Relaxed structures from a DFT study of C on Ga's site at the extrinsic stacking fault on (111) in GaAs (F-43m)

They can include metastable forms, forms that only their symmetry keeps from distorting, and reference structures, such as a clean host or a free molecule. Many lattices were held, and may come from another functional. Learned potentials proposed many of the starting structures, and made any amorphous part.

A periodic cell with the fault and a point defect at one site (84 As, 1 C and 83 Ga atoms, charge +1), relaxed in r2SCAN:
168
Lattice="12.0318 -6.9465 0 0 13.8931 0 0 0 22.9622" pbc="T T T"
As 4.011 -0.01 2.422
As 8.022 -0.001 2.442
As 1.998 3.477 2.422
As 6.024 3.477 2.422
As 4.011 6.946 2.442
As 0 13.892 2.441
As 6.018 -3.465 2.452
As 10.034 -3.48 2.452
As 10.02 3.466 2.452
As 0.009 6.942 2.452
As 8.013 6.943 2.452
As 2.004 10.428 2.452
Ga 4.011 2.315 3.177
Ga 8.022 -4.632 3.266
Ga 10.03 -1.16 3.256
Ga 2.006 -1.143 3.271
Ga 6.016 -1.143 3.272
Ga 0.014 2.307 3.271
Ga 8.009 2.307 3.272
Ga 2.02 5.78 3.272
Ga 6.003 5.781 3.272
Ga 10.025 5.787 3.256
Ga 0.001 9.261 3.266
Ga 4.012 9.264 3.256
As 4.011 2.315 5.63
As 8.022 -4.632 5.729
As 10.024 -1.157 5.715
As 2.012 -1.132 5.747
As 6.01 -1.132 5.747
As 0.027 2.307 5.746
As 7.995 2.307 5.747
As 2.026 5.769 5.747
As 5.996 5.768 5.747
As 10.03 5.789 5.715
As 0 9.261 5.729
As 4.011 9.257 5.715
Ga 10.038 -5.789 6.541
Ga 8.016 -2.308 6.541
Ga 12.029 -2.314 6.532
Ga 10.017 1.158 6.541
Ga 8.026 4.632 6.532
Ga 2.011 8.094 6.541
Ga 6.012 8.094 6.541
Ga 0.007 11.585 6.541
Ga 4.011 11.572 6.532
Ga 2.075 1.197 6.574
Ga 5.947 1.197 6.575
Ga 4.011 4.55 6.575
As 10.092 -5.769 9.01
As 7.971 -2.271 9.01
As 12.004 -2.3 9.002
As 9.961 1.177 9.01
As 8.051 4.646 9.002
As 2.02 8.036 9.01
As 6.001 8.036 9.01
As 4.011 11.543 9.002
As 0.051 11.623 9.01
As 2.286 1.319 9.116
As 5.734 1.319 9.116
As 4.011 4.304 9.116
Ga 9.997 -1.143 9.835
C 4.009 2.313 9.827
Ga 10.056 5.805 9.835
Ga 4.01 9.227 9.835
Ga -0.001 9.261 9.827
Ga 8.021 9.26 9.827
Ga 2.085 -1.114 9.851
Ga 5.937 -1.113 9.851
Ga 0.079 2.36 9.85
Ga 7.942 2.36 9.851
Ga 2.006 5.696 9.85
Ga 6.016 5.696 9.851
As 4.011 2.315 11.941
As 8.022 -4.631 12.276
As 12.02 -4.632 12.284
As 6.024 -1.169 12.284
As 10.022 -1.155 12.28
As 8.035 2.314 12.284
As 2.001 5.799 12.284
As 6.022 5.799 12.284
As 10.033 5.792 12.28
As 0.001 9.261 12.276
As 4.012 9.255 12.28
As 1.999 12.724 12.284
Ga 4.011 0.01 13.007
Ga 2.015 3.467 13.007
Ga 6.007 3.467 13.006
Ga 10.017 -3.464 13.11
Ga 0 -0.001 13.109
Ga 8.022 -0.001 13.109
Ga 12.019 0.004 13.11
Ga 10.038 3.482 13.11
Ga 4.011 6.946 13.109
Ga 8.035 6.951 13.11
Ga 2.009 10.405 13.11
Ga 6.014 10.405 13.11
As 4.012 0.034 15.502
As 2.036 3.456 15.502
As 5.988 3.456 15.501
As 6.016 -3.472 15.572
As 10.029 -3.474 15.573
As 8.024 -0.001 15.569
As 10.026 3.473 15.573
As 0.002 6.945 15.572
As 4.012 6.949 15.569
As 8.021 6.946 15.573
As 2.007 10.421 15.573
As -0.001 13.892 15.569
Ga 8.022 -4.631 16.398
Ga 10.029 -1.158 16.396
Ga 2.018 -1.146 16.366
Ga 6.005 -1.146 16.366
Ga 0.018 2.32 16.366
Ga 4.013 2.316 16.391
Ga 8.006 2.32 16.365
Ga 2.011 5.772 16.365
Ga 6.013 5.772 16.365
Ga 10.027 5.788 16.396
Ga 0.001 9.262 16.398
Ga 4.012 9.263 16.396
As 2.014 -1.155 18.828
As 6.008 -1.155 18.828
As 10.024 -1.156 18.848
As 0.008 2.321 18.828
As 4.011 2.315 18.842
As 8.015 2.321 18.828
As 2.005 5.78 18.828
As 6.018 5.78 18.828
As 10.031 5.791 18.848
As 4.011 9.258 18.848
As 8.022 -4.631 18.851
As 0 9.261 18.851
Ga 10.033 -5.784 19.661
Ga 8.016 -2.312 19.661
Ga 2.005 1.157 19.656
Ga 6.018 1.157 19.656
Ga 10.021 1.162 19.661
Ga -0.001 4.632 19.66
Ga 4.011 4.632 19.656
Ga 8.024 4.632 19.66
Ga 2.006 8.097 19.661
Ga 6.017 8.097 19.661
Ga 0.008 11.58 19.661
Ga 4.011 11.576 19.66
As 10.027 -5.789 22.124
As 8.021 -2.316 22.124
As 12.028 -2.314 22.118
As 2.005 1.157 22.115
As 6.017 1.157 22.115
As 10.026 1.157 22.124
As 4.011 4.631 22.115
As 8.026 4.633 22.118
As 2.006 8.103 22.124
As 6.016 8.103 22.124
As 0.001 11.577 22.124
As 4.011 11.572 22.118
Ga 6.017 -3.471 22.947
Ga 10.029 -3.476 22.947
Ga 0.002 0 22.941
Ga 4.011 -0.006 22.925
Ga 8.02 0.001 22.941
Ga 2.001 3.476 22.925
Ga 6.021 3.476 22.925
Ga 10.025 3.47 22.948
Ga 0.003 6.946 22.947
Ga 4.011 6.944 22.941
Ga 8.019 6.945 22.947
Ga 2.005 10.422 22.948

A periodic cell with the fault and a point defect at one site (84 As, 1 C and 83 Ga atoms, charge +1), relaxed in r2SCAN:
168
Lattice="12.0318 -6.9465 0 0 13.8931 0 0 0 22.9622" pbc="T T T"
As 6.008 -3.469 2.43
As 10.026 -3.476 2.428
As 0.001 -0.001 2.428
As 4.011 0.001 2.427
As 2.007 3.471 2.427
As 6.025 3.477 2.43
As 10.029 3.472 2.427
As 0.001 6.936 2.43
As 8.023 6.947 2.427
As 2.005 10.418 2.427
As 8.022 -0.001 2.459
As 4.012 6.946 2.459
Ga 8.018 -4.629 3.244
Ga 2.008 -1.159 3.241
Ga 0.001 2.316 3.241
Ga 4.017 2.317 3.244
Ga 10.027 5.787 3.24
Ga 0.001 9.256 3.244
Ga 6.009 -1.159 3.263
Ga 10.033 -1.166 3.263
Ga 8.026 2.322 3.263
Ga 2.002 5.781 3.263
Ga 6.026 5.787 3.263
Ga 4.008 9.269 3.263
As 8.016 -4.629 5.706
As 2.004 -1.157 5.701
As 6.003 -1.16 5.728
As 10.036 -1.171 5.728
As 0.002 2.31 5.701
As 4.018 2.318 5.706
As 8.029 2.327 5.728
As 1.999 5.775 5.728
As 6.032 5.786 5.728
As 10.031 5.789 5.701
As 0.001 9.254 5.706
As 4.006 9.273 5.728
Ga 10.027 -5.79 6.512
Ga 8.016 -2.314 6.535
Ga 10.029 1.149 6.535
Ga 2.008 1.157 6.512
Ga 6.024 1.161 6.535
Ga 4.019 4.633 6.535
Ga 2.006 8.096 6.535
Ga 6.012 8.108 6.535
Ga 0.002 11.575 6.512
Ga 3.989 -2.303 6.571
Ga 0.002 4.603 6.571
Ga 8.047 4.643 6.571
As 8.006 -2.311 9.01
As 10.029 1.139 9.01
As 2.017 1.162 8.989
As 6.03 1.166 9.01
As 4.027 4.635 9.01
As 2.004 8.086 9.01
As 6.003 8.113 9.01
As 10.016 8.109 8.989
As 0.001 11.562 8.989
As 3.964 -2.29 9.069
As 0.001 4.575 9.069
As 8.069 4.657 9.069
Ga 10.025 -1.179 9.836
Ga 6 -1.149 9.836
Ga 4.023 2.321 9.814
Ga 8.039 2.322 9.836
Ga 2.007 5.768 9.836
Ga 6.032 5.798 9.836
Ga 0 9.246 9.813
Ga 3.994 9.268 9.836
Ga 8.009 9.267 9.814
Ga 0 2.226 9.863
Ga 10.103 5.831 9.863
Ga 1.929 12.777 9.863
As 7.992 -4.615 12.265
As 10.036 -1.227 12.288
As 5.95 -1.133 12.289
As 4.04 2.332 12.266
As 8.076 2.358 12.288
As 1.994 5.718 12.288
As 6.081 5.813 12.288
As 0 9.227 12.265
As 3.956 9.304 12.288
As 0 1.993 12.384
As 10.305 5.948 12.384
As 1.725 12.895 12.385
Ga 10.02 -3.57 13.13
Ga 8.02 -0.001 13.11
Ga 3.928 0.051 13.13
Ga 2.01 3.376 13.13
Ga 6.046 3.49 13.11
Ga 10.112 3.515 13.13
Ga -0.001 6.91 13.111
Ga 4.01 6.945 13.11
C 12.029 6.946 13.079
Ga 8.101 6.999 13.13
Ga 5.984 10.436 13.11
Ga 1.919 10.462 13.13
As 12.031 6.946 15.223
As 6.014 -3.473 15.575
As 10.01 -3.47 15.58
As 4.02 0.011 15.58
As 8.02 0 15.573
As 12.03 -0.002 15.575
As 2.019 3.477 15.581
As 6.016 3.474 15.575
As 10.03 3.458 15.58
As 4.009 6.946 15.573
As 8.01 6.958 15.58
As 1.999 10.405 15.58
Ga 1.993 -1.151 16.291
Ga -0.001 2.302 16.291
Ga 10.038 5.795 16.291
Ga 8.013 -4.627 16.416
Ga 6.023 -1.162 16.399
Ga 10.025 -1.149 16.399
Ga 4.017 2.319 16.416
Ga 8.013 2.311 16.399
Ga 2.005 5.798 16.399
Ga 6.007 5.785 16.399
Ga -0.001 9.254 16.416
Ga 4.017 9.257 16.399
As 12.03 -4.67 18.77
As 6.011 -1.152 18.848
As 10.021 -1.164 18.848
As 1.971 -1.139 18.771
As 8.026 2.315 18.848
As 2.007 5.783 18.848
As 6.018 5.794 18.847
As 10.058 5.808 18.771
As 4.003 9.261 18.848
As 8.014 -4.628 18.862
As 4.015 2.319 18.861
As 12.03 2.309 18.862
Ga 10.03 -5.791 19.646
Ga 3.986 -2.302 19.626
Ga 12.031 -2.342 19.626
Ga 2 1.155 19.645
Ga 8.043 4.644 19.626
Ga -0.001 11.583 19.646
Ga 8.014 -2.312 19.676
Ga 6.021 1.161 19.675
Ga 10.025 1.151 19.675
Ga 4.015 4.635 19.675
Ga 2.004 8.097 19.675
Ga 6.009 8.107 19.675
As 10.03 -5.791 22.104
As 3.996 -2.308 22.092
As 8.017 -2.312 22.129
As 2.001 1.155 22.104
As 6.021 1.159 22.129
As 10.025 1.152 22.129
As 0 4.614 22.092
As 4.014 4.634 22.128
As 8.035 4.639 22.092
As 2.006 8.099 22.129
As 6.01 8.105 22.129
As 0 11.581 22.104
Ga 6.003 -3.466 22.93
Ga 10.026 -3.477 22.93
Ga 0 0 22.932
Ga 4.008 0.001 22.93
Ga 2.005 3.47 22.93
Ga 6.029 3.48 22.93
Ga 10.029 3.475 22.93
Ga 0 6.931 22.93
Ga 8.024 6.948 22.93
Ga 2.002 10.421 22.93
Ga 8.021 0 22.96
Ga 4.011 6.946 22.96

A periodic cell with the fault and a point defect at one site (84 As, 1 C and 83 Ga atoms, charge +1), relaxed in r2SCAN:
168
Lattice="12.0318 -6.9465 0 0 13.8931 0 0 0 22.9622" pbc="T T T"
Ga 10.054 -3.49 0.015
Ga 5.992 3.457 0.015
Ga 2.007 10.448 0.015
As 6.031 -3.483 2.44
As 4.022 -0.008 2.424
As 8.037 -0.01 2.44
As 2.007 3.484 2.423
As 10.014 3.463 2.44
As 8.008 6.937 2.44
As 12.022 6.939 2.423
As 0.001 6.962 2.44
As 4.012 6.961 2.44
As 10.073 -3.501 2.499
As 5.971 3.445 2.5
As 2.007 10.471 2.5
Ga 6.03 -1.167 3.24
Ga 2.007 5.802 3.24
Ga 10.015 5.78 3.24
Ga 10.045 -1.167 3.265
Ga 2.007 -1.072 3.295
Ga 0.077 2.271 3.294
Ga 3.937 2.271 3.295
Ga 8.007 2.304 3.266
Ga 6 5.779 3.266
Ga 0.001 9.28 3.266
Ga 4.013 9.279 3.265
Ga 8.038 9.25 3.265
As 8.087 -4.657 5.72
As 6.046 -1.176 5.696
As 10.081 -1.201 5.72
As 7.956 2.29 5.72
As 5.961 5.744 5.72
As 2.005 5.823 5.696
As 9.997 5.771 5.696
As 0.012 9.331 5.721
As 4.001 9.33 5.72
As 2.006 -0.835 5.82
As 0.279 2.153 5.819
As 3.732 2.153 5.82
Ga 8.053 -2.333 6.543
C 2.006 1.159 6.516
Ga 10.028 1.158 6.542
Ga 7.991 4.613 6.543
Ga 2.006 8.139 6.543
Ga 6.017 8.104 6.542
Ga 4.016 -2.22 6.562
Ga 5.936 1.104 6.563
Ga 0.086 4.587 6.562
Ga 3.925 4.587 6.563
Ga 12.028 4.728 6.563
Ga 10.108 8.051 6.563
As 2.005 1.158 8.66
As 4.025 -2.319 9.012
As 8.021 -2.315 9.008
As 6.026 1.148 9.013
As 10.026 1.158 9.004
As 0.003 4.646 9.012
As 4.006 4.646 9.013
As 8.02 4.631 9.008
As 12.017 4.628 9.013
As 2.005 8.106 9.008
As 6.015 8.105 9.004
As 10.015 8.094 9.013
Ga 2.005 -1.145 9.727
Ga 0.01 2.31 9.727
Ga 3.999 2.309 9.727
Ga 8.012 -4.626 9.831
Ga 6.021 -1.161 9.845
Ga 10.018 -1.152 9.831
Ga 8.029 2.32 9.831
Ga 12.03 2.307 9.831
Ga 2.004 5.796 9.845
Ga 6.023 5.795 9.831
Ga 10.019 5.786 9.845
Ga 4.01 9.253 9.831
As 2.005 -1.119 12.205
As 0.032 2.298 12.205
As 3.977 2.298 12.205
As 6.018 -1.158 12.287
As 10.032 -1.156 12.277
As 8.018 2.311 12.277
As 12.027 2.321 12.277
As 2.005 5.794 12.287
As 6.009 5.791 12.277
As 10.023 5.788 12.287
As 4.014 9.268 12.277
As 8.023 9.258 12.277
Ga 6.02 -3.473 13.108
Ga 10.047 -3.485 13.061
Ga 0.003 0.003 13.085
Ga 4.006 0.003 13.086
Ga 8.023 -0.004 13.108
Ga 2.004 3.469 13.086
Ga 5.993 3.462 13.061
Ga 10.02 3.474 13.108
Ga 8.018 6.943 13.108
Ga 0.001 6.952 13.108
Ga 4.007 6.952 13.108
Ga 2.004 10.446 13.061
As 10.039 -3.48 15.541
As 6.004 3.467 15.541
As 2.006 10.434 15.541
As 6.02 -3.473 15.574
As 0.002 0.001 15.558
As 4.01 0.001 15.559
As 8.024 -0.003 15.574
As 2.006 3.472 15.559
As 10.023 3.473 15.574
As 0.002 6.95 15.574
As 8.02 6.944 15.574
As 4.01 6.95 15.574
Ga 8.031 -4.629 16.382
Ga 2.006 -1.154 16.385
Ga 6.016 -1.157 16.393
Ga 10.031 -1.166 16.382
Ga 0.004 2.314 16.385
Ga 4.009 2.315 16.385
Ga 8.013 2.317 16.383
Ga 2.006 5.789 16.393
Ga 6.013 5.781 16.383
Ga 10.027 5.789 16.393
Ga 0.007 9.27 16.382
Ga 4.006 9.27 16.382
As 8.026 -4.63 18.841
As 10.029 -1.163 18.841
As 0 2.315 18.843
As 4.013 2.315 18.844
As 8.018 2.316 18.841
As 6.016 5.783 18.841
As 0.005 9.264 18.841
As 4.008 9.264 18.841
As 2.006 12.733 18.843
As 6.02 -1.161 18.856
As 2.006 5.792 18.856
As 10.024 5.786 18.856
Ga 10.027 -5.788 19.665
Ga 8.031 -2.321 19.675
Ga 2.007 1.157 19.655
Ga 6.018 1.158 19.665
Ga 10.028 1.157 19.651
Ga 0 4.63 19.665
Ga 4.013 4.63 19.665
Ga 8.014 4.625 19.675
Ga 2.007 8.113 19.675
Ga 6.017 8.103 19.651
Ga 0.002 11.575 19.665
Ga 4.011 11.576 19.665
As 4.017 -2.32 22.128
As 8.043 -2.329 22.143
As 2.007 1.156 22.115
As 6.022 1.154 22.128
As 10.028 1.156 22.113
As 0.001 4.634 22.128
As 4.012 4.635 22.128
As 8.002 4.618 22.144
As 12.029 4.626 22.128
As 2.007 8.126 22.143
As 6.017 8.103 22.113
As 10.023 8.1 22.128
Ga 6.027 -3.479 22.941
Ga 4.013 -0.002 22.923
Ga 8.031 -0.007 22.94
Ga 2.007 3.473 22.923
Ga 10.019 3.467 22.941
Ga 8.014 6.939 22.941
Ga 0.003 6.955 22.941
Ga 4.011 6.955 22.94
Ga 0 13.891 22.922

A periodic cell with the fault and a point defect at one site (84 As, 1 C and 83 Ga atoms, charge +1), relaxed in r2SCAN:
168
Lattice="12.0318 -6.9465 0 0 13.8931 0 0 0 22.9622" pbc="T T T"
As 10.024 -3.471 2.438
As 0.015 0.007 2.405
As 4.012 0.004 2.419
As 8.009 0.008 2.405
As 12.029 0.001 2.438
As 2.01 3.471 2.419
As 6.014 3.471 2.419
As 10.032 3.476 2.438
As 4.012 6.931 2.406
As 8.028 6.948 2.438
As 2.008 10.414 2.439
As 6.017 10.415 2.438
Ga 2.01 -1.158 3.242
Ga 6.015 -1.157 3.242
Ga 10.016 -1.151 3.247
Ga 0.004 2.317 3.242
Ga 4.012 2.315 3.247
Ga 8.021 2.317 3.242
Ga 2.007 5.786 3.242
Ga 6.019 5.786 3.242
Ga 10.041 5.796 3.247
Ga 4.013 9.247 3.247
Ga 8.023 -4.631 3.263
Ga 0.002 9.262 3.264
As 8.023 -4.632 5.723
As 2.008 -1.16 5.7
As 6.016 -1.16 5.7
As 10.02 -1.153 5.711
As 0.001 2.317 5.7
As 4.012 2.315 5.704
As 8.024 2.317 5.7
As 2.005 5.788 5.701
As 6.02 5.788 5.701
As 10.037 5.793 5.711
As 0.002 9.261 5.723
As 4.012 9.252 5.712
Ga 10.034 -5.785 6.543
Ga 4.012 -2.318 6.526
Ga 8.017 -2.313 6.543
Ga 2.004 1.155 6.518
Ga 6.022 1.155 6.518
Ga 10.023 1.162 6.543
Ga 0 4.632 6.526
Ga 4.013 4.635 6.519
Ga 8.025 4.632 6.526
Ga 2.006 8.097 6.543
Ga 6.019 8.097 6.543
Ga 0.008 11.579 6.543
As 10.037 -5.782 9.022
As 8.011 -2.313 9.022
As 12.03 -2.315 9.005
As 1.998 1.152 8.99
As 6.025 1.152 8.991
As 10.019 1.165 9.022
As 4.012 4.639 8.991
As 8.025 4.632 9.005
As 2.004 8.092 9.022
As 6.02 8.092 9.022
As 0.013 11.58 9.022
As 4.012 11.574 9.005
Ga 4.011 2.314 9.747
Ga 8.022 -4.632 9.837
Ga 2.022 -1.152 9.842
Ga 6.002 -1.151 9.842
Ga 10.023 -1.157 9.825
Ga 0.015 2.324 9.842
Ga 8.008 2.324 9.842
Ga 2.005 5.771 9.842
Ga 6.018 5.771 9.842
Ga 10.031 5.79 9.825
Ga 0.001 9.261 9.836
Ga 4.011 9.257 9.825
As 4.012 2.315 12.197
As 8.023 -4.632 12.297
As 10.031 -1.16 12.281
As 2.027 -1.14 12.314
As 5.997 -1.14 12.314
As 0.028 2.323 12.315
As 7.996 2.323 12.315
As 2.013 5.76 12.315
As 6.011 5.761 12.315
As 10.025 5.786 12.281
As 0.002 9.261 12.297
As 4.012 9.264 12.281
Ga 6.012 -3.466 13.108
Ga 10.039 -3.474 13.108
Ga 8.026 -0.003 13.099
Ga 4.012 0.079 13.141
Ga 2.076 3.432 13.142
Ga 5.948 3.432 13.141
Ga 10.017 3.472 13.108
Ga 0.007 6.936 13.108
Ga 4.011 6.949 13.099
Ga 8.017 6.936 13.108
Ga 12.03 6.943 13.099
Ga 2.012 10.428 13.108
As 10.094 -3.494 15.577
As 6.002 -3.408 15.577
As 8.051 -0.017 15.57
As 9.963 3.452 15.577
As 0.052 6.899 15.577
As 7.972 6.899 15.577
As 12.004 6.929 15.571
As 4.012 6.979 15.57
As 2.023 10.486 15.577
As 4.012 0.324 15.681
As 2.287 3.31 15.682
As 5.736 3.31 15.681
Ga 8.024 -4.632 16.392
Ga 10.058 -1.175 16.405
Ga 2.008 -1.068 16.419
Ga 6.017 -1.067 16.418
Ga 0.08 2.27 16.419
C 4.013 2.315 16.388
Ga 7.944 2.27 16.419
Ga 2.085 5.742 16.419
Ga 5.939 5.742 16.419
Ga 9.998 5.77 16.405
Ga 0.003 9.262 16.391
Ga 4.013 9.295 16.405
As 4.011 2.315 18.502
As 8.022 -4.632 18.842
As 0.001 9.261 18.842
As 12.022 -4.629 18.855
As 6.019 -1.168 18.854
As 10.032 -1.161 18.853
As 8.033 2.318 18.855
As 1.998 5.795 18.855
As 6.025 5.795 18.855
As 10.024 5.785 18.853
As 4.012 9.266 18.853
As 2.004 12.724 18.854
Ga 2.018 1.164 19.569
Ga 6.005 1.165 19.569
Ga 4.012 4.617 19.569
Ga 8.032 -2.322 19.672
Ga 10.038 1.152 19.672
Ga -0.001 4.631 19.679
Ga 8.025 4.632 19.68
Ga 12.024 4.624 19.672
Ga 2.007 8.115 19.672
Ga 6.018 8.115 19.672
Ga 10.017 8.098 19.672
Ga 4.012 11.575 19.68
As 2.041 1.177 22.049
As 5.984 1.177 22.049
As 4.012 4.592 22.049
As 10.03 -5.784 22.121
As 4.012 -2.317 22.128
As 8.017 -2.317 22.121
As 10.026 1.163 22.121
As 0 4.631 22.128
As 8.024 4.631 22.128
As 2.003 8.099 22.121
As 6.022 8.1 22.121
As 0.008 11.576 22.121
Ga 10.025 -3.469 22.947
Ga 0.024 0.012 22.9
Ga 4.012 0.006 22.924
Ga 8.001 0.013 22.9
Ga 12.028 0 22.947
Ga 2.012 3.47 22.924
Ga 6.013 3.47 22.923
Ga 10.032 3.477 22.947
Ga 4.013 6.921 22.901
Ga 8.029 6.947 22.947
Ga 2.01 10.414 22.947
Ga 6.016 10.415 22.947

A periodic cell with the fault and a point defect at one site (84 As, 1 C and 83 Ga atoms, charge +1), relaxed in r2SCAN:
168
Lattice="12.0318 -6.9465 0 0 13.8931 0 0 0 22.9622" pbc="T T T"
As 10.025 -3.473 2.441
As 0.033 0.018 2.363
As 3.977 0.019 2.363
As 8.02 0.003 2.435
As 12.029 -0.004 2.435
As 2.005 3.435 2.363
As 6.018 3.474 2.441
As 10.031 3.472 2.435
As 4.013 6.942 2.435
As 8.023 6.95 2.435
As 2.006 10.418 2.441
As 6.012 10.419 2.435
Ga 2.005 -1.153 3.237
Ga 5.994 -1.146 3.215
Ga 0.005 2.312 3.236
Ga 4.007 2.313 3.236
Ga 2.006 5.763 3.215
Ga 10.049 5.801 3.216
Ga 8.019 -4.629 3.259
Ga 10.023 -1.157 3.26
Ga 8.025 2.318 3.26
Ga 6.021 5.79 3.26
Ga 0.002 9.257 3.26
Ga 4.01 9.257 3.26
As 8.019 -4.631 5.713
As 2.006 -1.154 5.694
As 6.004 -1.151 5.682
As 10.025 -1.155 5.713
As 0.004 2.313 5.694
As 4.008 2.314 5.693
As 8.025 2.316 5.713
As 2.006 5.774 5.682
As 6.019 5.791 5.713
As 10.04 5.796 5.682
As 0 9.259 5.713
As 4.013 9.259 5.713
Ga 10.031 -5.788 6.524
Ga 4.009 -2.314 6.524
Ga 8.014 -2.31 6.522
Ga 2.007 1.158 6.526
Ga 6.014 1.159 6.524
Ga 10.028 1.158 6.548
Ga 0.002 4.628 6.524
Ga 4.011 4.628 6.524
Ga 8.032 4.636 6.522
Ga 2.007 8.094 6.522
Ga 6.017 8.104 6.548
Ga 0.004 11.579 6.524
As 10.028 -5.79 8.997
As 4.013 -2.316 8.997
As 8.019 -2.314 8.998
As 2.007 1.157 8.997
As 6.018 1.157 8.997
As 10.028 1.157 9.023
As 0.002 4.631 8.997
As 4.012 4.631 8.997
As 8.026 4.632 8.998
As 2.007 8.1 8.998
As 6.018 8.104 9.023
As 0.001 11.577 8.997
Ga 8.029 -4.627 9.83
Ga 2.007 -1.16 9.812
Ga 6.016 -1.157 9.821
Ga 10.027 -1.166 9.83
Ga 0 2.316 9.812
Ga 4.013 2.316 9.812
Ga 8.016 2.319 9.83
Ga 2.007 5.787 9.821
Ga 6.018 5.781 9.83
Ga 10.028 5.789 9.821
Ga 0.008 9.265 9.83
Ga 4.005 9.265 9.83
As 8.037 -4.629 12.294
As 2.007 -1.155 12.27
As 6.021 -1.16 12.279
As 10.033 -1.171 12.293
As 0.005 2.313 12.27
As 4.01 2.313 12.27
As 8.01 2.317 12.293
As 2.007 5.792 12.278
As 6.013 5.776 12.293
As 10.025 5.786 12.278
As 0.011 9.272 12.294
As 4.004 9.272 12.293
Ga 6.023 -3.477 13.102
Ga 10.051 -3.488 13.138
Ga 0.002 -0.001 13.083
Ga 4.012 -0.001 13.083
Ga 8.028 -0.005 13.102
Ga 2.007 3.472 13.083
Ga 5.995 3.459 13.138
Ga 10.022 3.47 13.102
Ga 8.018 6.942 13.102
Ga 0.002 6.952 13.102
Ga 4.012 6.952 13.102
Ga 2.007 10.446 13.138
As 6.032 -3.479 15.577
As 10.077 -3.502 15.637
As 4.023 -0.008 15.56
As 8.034 -0.011 15.577
As 5.969 3.444 15.637
As 2.007 3.485 15.56
As 10.014 3.467 15.577
As 8.011 6.935 15.577
As 12.022 6.939 15.56
As 0.005 6.961 15.577
As 4.009 6.96 15.577
As 2.007 10.474 15.636
Ga 8.039 -4.642 16.401
Ga 6.03 -1.166 16.387
Ga 10.045 -1.166 16.401
Ga 2.007 -1.07 16.434
Ga 0.079 2.27 16.435
Ga 3.935 2.27 16.434
Ga 8.008 2.304 16.401
Ga 2.007 5.801 16.387
Ga 6.001 5.78 16.401
Ga 10.017 5.781 16.387
Ga 0.001 9.28 16.401
Ga 4.014 9.279 16.401
As 6.041 -1.174 18.843
As 2.006 5.816 18.843
As 10.003 5.773 18.843
As 8.084 -4.656 18.855
As 10.078 -1.2 18.855
As 7.961 2.29 18.855
As 5.965 5.745 18.855
As 0.012 9.326 18.855
As 4.002 9.325 18.855
As 2.007 -0.84 18.96
As 0.278 2.154 18.96
As 3.736 2.154 18.96
Ga 10.106 -5.833 19.694
Ga 8.052 -2.333 19.672
Ga 4.01 -2.228 19.694
Ga 5.939 1.113 19.694
C 2.008 1.157 19.666
Ga 10.028 1.157 19.673
Ga 0.078 4.583 19.694
Ga 3.935 4.583 19.694
Ga 7.993 4.613 19.672
Ga 2.007 8.137 19.672
Ga 6.018 8.102 19.672
Ga 0.004 11.666 19.694
As 2.006 1.157 21.78
As 8.025 -2.319 22.123
As 12.024 -2.308 22.13
As 6.027 1.159 22.131
As 10.026 1.157 22.122
As 4.019 4.638 22.131
As 8.018 4.628 22.124
As 12.029 4.619 22.131
As 2.005 8.108 22.123
As 6.016 8.103 22.122
As 10.016 8.106 22.131
As 4.014 11.566 22.131
Ga 0.012 0.006 22.846
Ga 4 0.006 22.847
Ga 2.006 3.46 22.847
Ga 6.027 -3.48 22.949
Ga 8.032 -0.008 22.949
Ga 10.016 3.467 22.949
Ga 8.011 6.939 22.948
Ga 0.001 6.958 22.948
Ga 4.01 6.958 22.948
Ga 10.024 -3.472 22.954
Ga 6.02 3.474 22.954
Ga 2.006 10.415 22.954
